Relaxed structures from a DFT study of atomic N adsorbed on bare β-Ga2O3(010)

They can include metastable forms and reference structures, such as a clean host or a free molecule. Learned potentials proposed many of the starting structures, and made any amorphous part.

A slab (Ga48NO72, net moment 1 μB), relaxed in r2SCAN+rVV10 with the first 40 atoms held:
121
Lattice="11.595 0 0 -2.9132 11.8541 0 0 0 25" pbc="T T F"
O 1.456 0.069 5.014
O 7.253 0.069 5.014
O 1.499 3.641 5.036
O 7.296 3.641 5.036
O 4.134 3.983 5
O 9.931 3.983 5
O -1.263 7.878 5.001
O 4.535 7.878 5.001
O 1.372 8.219 5.035
O 7.17 8.219 5.035
O 1.415 11.791 5.014
O 7.213 11.791 5.014
Ga 1.415 1.8 5.404
Ga 7.213 1.8 5.404
Ga -0.049 4.481 5.366
Ga 5.748 4.481 5.366
Ga 2.92 7.38 5.366
Ga 8.718 7.38 5.366
Ga 1.456 10.06 5.404
Ga 7.253 10.06 5.404
Ga 4.34 0.983 6.488
Ga 10.137 0.983 6.488
Ga 3.006 4.064 6.47
Ga 8.803 4.064 6.47
Ga -0.135 7.796 6.471
Ga 5.663 7.796 6.471
Ga -1.469 10.877 6.488
Ga 4.329 10.877 6.488
O 0.099 5.854 6.574
O 5.896 5.854 6.574
O 2.772 6.006 6.574
O 8.57 6.006 6.574
O 0.068 2.008 6.723
O 5.866 2.008 6.723
O 2.818 2.07 6.684
O 8.616 2.07 6.684
O 0.053 9.79 6.684
O 5.85 9.79 6.684
O 2.803 9.852 6.723
O 8.6 9.852 6.723
O 4.211 4.098 8.04
O 10.024 4.098 8.036
O 4.279 0 8.078
O 7.282 0.017 8.088
O 1.578 3.897 8.124
O 7.376 3.898 8.136
O -1.339 7.757 8.057
O 4.49 7.757 8.067
O 1.293 7.955 8.123
O 7.102 7.965 8.147
O -1.429 11.834 8.112
O 7.172 11.852 8.088
Ga 1.303 1.896 8.236
Ga 0.043 4.945 8.207
Ga 5.833 4.939 8.206
Ga 2.859 6.939 8.201
Ga 8.641 6.902 8.21
Ga 1.532 9.947 8.221
Ga 7.342 9.945 8.246
Ga 7.131 1.926 8.264
Ga 8.899 3.984 9.529
Ga 3.048 4.057 9.509
Ga -0.168 7.819 9.538
Ga 4.244 1.031 9.581
Ga 10.095 1.032 9.587
O 2.733 2.119 9.637
O 8.588 2.107 9.588
Ga 5.645 7.828 9.573
O 0.113 9.743 9.635
Ga -1.44 10.783 9.636
Ga 4.368 10.864 9.595
O 0.089 1.947 9.712
O 5.853 1.906 9.701
O 2.771 5.936 9.725
O 5.853 5.912 9.749
O 8.621 5.874 9.733
O 5.891 9.795 9.68
O 2.801 9.903 9.653
O 8.516 9.974 9.728
O 0.004 5.919 9.756
O 4.217 3.962 11.047
O 1.549 0.03 11.086
O -1.428 7.94 11.062
O 4.369 7.884 11.088
O 7.152 8 11.148
O 1.345 11.809 11.051
O 7.327 0.02 11.191
O 9.984 0.099 11.203
Ga 1.339 1.903 11.225
O 10.016 3.875 11.161
O 1.346 8.022 11.236
Ga 1.695 9.952 11.213
O 1.363 3.828 11.275
Ga 8.65 6.883 11.326
Ga 7.404 9.977 11.327
Ga 6.596 1.816 11.443
O 7.108 3.678 11.397
Ga -0.088 4.999 11.396
Ga 5.736 4.974 11.377
Ga 2.851 6.844 11.379
Ga 2.916 3.992 12.399
Ga -0.153 7.832 12.392
Ga 5.715 7.774 12.407
Ga 10.078 1.416 12.481
Ga 8.625 4.056 12.474
Ga 4.336 10.549 12.462
O 2.773 2.141 12.643
Ga 4.029 0.747 12.722
O 5.841 9.619 12.746
O 0.188 9.844 12.738
O 2.827 5.736 12.804
O 8.611 5.812 12.767
O 5.753 6.049 12.829
O -0.079 6.106 12.837
O 2.734 9.972 12.762
O 8.549 10.005 12.758
Ga -1.987 11.407 12.786
O 0.229 1.344 12.895
O 5.64 1.518 12.954
O 8.738 2.343 13.138
N -0.124 11.031 13.303

A slab (Ga48NO72, net moment 1 μB), relaxed in r2SCAN+rVV10 with the first 40 atoms held:
121
Lattice="11.595 0 0 -2.9132 11.8541 0 0 0 25" pbc="T T F"
O 1.456 0.069 5.014
O 7.253 0.069 5.014
O 1.499 3.641 5.036
O 7.296 3.641 5.036
O 4.134 3.983 5
O 9.931 3.983 5
O -1.263 7.878 5.001
O 4.535 7.878 5.001
O 1.372 8.219 5.035
O 7.17 8.219 5.035
O 1.415 11.791 5.014
O 7.213 11.791 5.014
Ga 1.415 1.8 5.404
Ga 7.213 1.8 5.404
Ga -0.049 4.481 5.366
Ga 5.748 4.481 5.366
Ga 2.92 7.38 5.366
Ga 8.718 7.38 5.366
Ga 1.456 10.06 5.404
Ga 7.253 10.06 5.404
Ga 4.34 0.983 6.488
Ga 10.137 0.983 6.488
Ga 3.006 4.064 6.47
Ga 8.803 4.064 6.47
Ga -0.135 7.796 6.471
Ga 5.663 7.796 6.471
Ga -1.469 10.877 6.488
Ga 4.329 10.877 6.488
O 0.099 5.854 6.574
O 5.896 5.854 6.574
O 2.772 6.006 6.574
O 8.57 6.006 6.574
O 0.068 2.008 6.723
O 5.866 2.008 6.723
O 2.818 2.07 6.684
O 8.616 2.07 6.684
O 0.053 9.79 6.684
O 5.85 9.79 6.684
O 2.803 9.852 6.723
O 8.6 9.852 6.723
O 1.491 0.002 8.091
O 4.292 0.007 8.087
O 7.29 0.001 8.091
O 10.093 0.009 8.093
O 1.556 3.879 8.141
O 7.356 3.88 8.128
O 4.173 4.071 8.074
O 9.979 4.076 8.061
O -1.317 7.781 8.06
O 4.49 7.791 8.063
O 1.305 7.978 8.12
O 7.109 7.98 8.128
Ga 1.326 1.911 8.248
Ga 7.127 1.909 8.246
Ga 0.006 4.922 8.197
Ga 5.796 4.915 8.193
Ga 8.658 6.934 8.197
Ga 2.867 6.951 8.178
Ga 1.539 9.952 8.24
Ga 7.342 9.954 8.246
Ga 4.322 1.029 9.589
Ga 10.126 1.016 9.607
Ga 2.995 4.029 9.586
Ga 8.801 4.027 9.556
Ga -0.141 7.829 9.553
Ga 5.68 7.833 9.559
Ga -1.457 10.841 9.6
Ga 4.345 10.841 9.6
O 0.151 1.871 9.748
O 5.94 1.875 9.739
O 2.764 2.057 9.675
O 8.569 2.057 9.67
O 0.039 5.922 9.716
O 2.821 5.941 9.688
O 5.824 5.923 9.705
O 8.621 5.932 9.715
O 0.094 9.798 9.658
O 5.905 9.808 9.669
O 2.733 9.976 9.723
O 8.522 9.986 9.739
O 7.31 3.858 11.123
O 10.069 3.926 11.077
O 4.232 3.96 11.11
O -1.394 7.919 11.084
O 1.348 8.016 11.099
O 4.407 7.956 11.066
O 7.138 7.994 11.128
O 4.221 0.05 11.175
O 10.028 0.079 11.224
O 1.556 3.883 11.173
Ga 2.873 6.953 11.236
O -1.368 11.763 11.222
O 4.44 11.778 11.216
Ga 1.342 1.849 11.334
Ga 7.124 1.864 11.329
Ga 0.005 4.938 11.319
Ga 5.784 4.943 11.303
Ga 8.66 6.911 11.319
Ga 1.541 9.989 11.305
Ga 7.33 9.986 11.328
Ga 10.181 1.451 12.432
Ga 8.718 4.132 12.396
Ga -0.048 7.729 12.4
Ga 5.715 7.726 12.425
Ga -1.524 10.394 12.432
Ga 4.274 10.415 12.44
Ga 4.4 1.339 12.45
Ga 2.94 4.035 12.515
O 2.84 2.167 12.74
O 5.992 1.914 12.798
O 0.197 1.961 12.792
O 8.632 2.292 12.762
O 8.735 5.861 12.79
O 0.113 6.002 12.78
O 5.848 5.989 12.767
O 0.026 9.561 12.766
O 5.816 9.569 12.768
O 8.455 9.906 12.799
O 2.64 9.983 12.796
N 2.969 5.923 12.851
O 3.286 6.634 13.856
